Relaxed surfaces of Sb3Sn2Cu (P3m1)

Miller indices refer to the conventional cell with roughly a = 4.2 Å, c = 10.4 Å. A slab's termination, or an adsorbate's site, needn't be the most stable one. Unless it was free, the lattice is the bulk crystal's, which may come from another functional.

A (01-13) slab (5 Cu, 15 Sb and 10 Sn atoms), relaxed in r2SCAN+rVV10 with the first 11 atoms held:
30
Lattice="4.3672 0 0 -2.1836 15.123 0 0 0 26.4832" pbc="T T F"
Sn 2.184 6.103 11.549
Sb 0 4.164 11.842
Cu 0 10.622 12.141
Sn 2.184 1.899 12.506
Sb 2.184 15.115 12.763
Sb 2.184 11.355 13.216
Sn 0 8.94 14.049
Sb 2.184 7.002 14.342
Cu 2.184 13.459 14.641
Sn 0 4.736 15.006
Sb 2.184 2.829 15.263
Sb 2.177 9.459 7.734
Sb 2.179 5.43 7.847
Sn -0.007 11.369 7.909
Sn -0.003 3.595 8.987
Cu -0.004 6.319 9.205
Sb 2.18 1.466 9.52
Cu 2.181 7.525 9.456
Sn 2.18 14.482 9.972
Sb -0.002 8.881 10.111
Sb -0.003 12.568 10.528
Sb 0 14.347 15.663
Sn 2.182 11.712 16.589
Sb -0.001 9.792 16.795
Cu 2.183 1.368 17.283
Sn 2.183 7.207 17.32
Sb -0.001 5.295 17.894
Sb 0 2.404 18.044
Sn 0.002 14.326 18.598
Sb 2.186 12.685 19.322
